Relaxed point defects in Hf4CO (P21/c)

Each is one defect in a periodic cell, named by the atoms that it adds and removes. Nearby atoms may have rearranged, and its site needn't be the most stable one. Unless it was free, the lattice is the bulk crystal's, which may come from another functional.

One interstitial Se atom (C12Hf48O12Se), relaxed in r2SCAN with the lattice free:
73
Lattice="-0.0206 -10.5304 0.0048 -9.6302 5.2444 5.6294 9.4482 -21.0356 -16.8515" pbc="T T T"
Hf 6.229 -19.632 -14.948
C 7.837 -23.689 -14.059
C 7.893 -18.39 -14.08
Hf 6.235 -22.323 -13.158
Hf 6.281 -17.017 -13.18
Hf 4.62 -25.07 -12.157
Hf 4.594 -19.837 -12.166
O 3.019 -23.675 -11.264
O 3.055 -18.414 -11.261
C 6.285 -15.775 -11.272
C 6.261 -21.078 -11.234
Hf 4.724 -17.165 -10.365
Hf 1.479 -17.001 -10.374
Hf 4.64 -22.415 -10.346
Hf 1.458 -22.276 -10.35
Hf -0.213 -19.812 -9.381
Hf 3.028 -19.619 -9.358
Hf -0.155 -14.515 -9.378
Hf 3.086 -14.372 -9.394
O 1.477 -21.05 -8.459
C 4.71 -18.409 -8.453
C 4.72 -13.144 -8.455
O 1.487 -15.749 -8.419
Hf -0.037 -17.351 -7.661
Hf 3.189 -17.015 -7.573
Hf -0.099 -11.898 -7.536
Hf 3.172 -11.746 -7.547
Hf -1.758 -19.737 -6.552
Hf 1.684 -14.372 -6.635
Hf 1.504 -9.311 -6.565
Hf -1.95 -14.283 -6.521
C 3.159 -15.741 -5.671
Se -0.105 -15.787 -5.638
O -0.127 -12.965 -5.633
O -0.063 -8.079 -5.648
Hf 1.761 -6.76 -4.76
Hf 1.548 -11.837 -4.724
Hf -1.693 -11.733 -4.716
Hf -1.894 -17.202 -4.641
Hf -3.399 -14.559 -3.703
Hf -3.362 -9.298 -3.734
Hf -0.09 -9.146 -3.745
Hf -0.173 -14.223 -3.615
O -1.677 -5.295 -2.862
O -1.687 -10.524 -2.816
C 1.548 -7.898 -2.83
Hf -3.238 -11.955 -1.917
Hf 0.003 -11.763 -1.895
Hf -3.275 -6.672 -1.886
Hf -0.034 -6.528 -1.903
Hf -1.668 -9.299 -0.926
Hf -4.85 -9.159 -0.93
Hf -1.668 -4.042 -0.907
Hf -4.913 -3.878 -0.916
C -0.022 -10.5 -0.019
O -3.229 -7.899 -0.012
C -6.475 -5.269 -0.008
C -0.006 -5.282 -0.035
O -3.244 -2.629 -0.02
Hf -1.587 -6.635 0.887
Hf -4.83 -6.504 0.881
Hf -1.559 -1.361 0.909
Hf -4.783 -1.207 0.886
Hf -6.445 -9.251 1.882
Hf -6.471 -4.026 1.899
Hf -3.246 -3.861 1.873
C -8.047 -7.885 2.783
O -4.829 -5.269 2.788
O -4.819 -0.004 2.785
Hf -6.413 -6.678 3.703
Hf -6.418 -1.412 3.668
Hf -8.071 -3.904 4.689
Hf -8.078 1.352 4.662
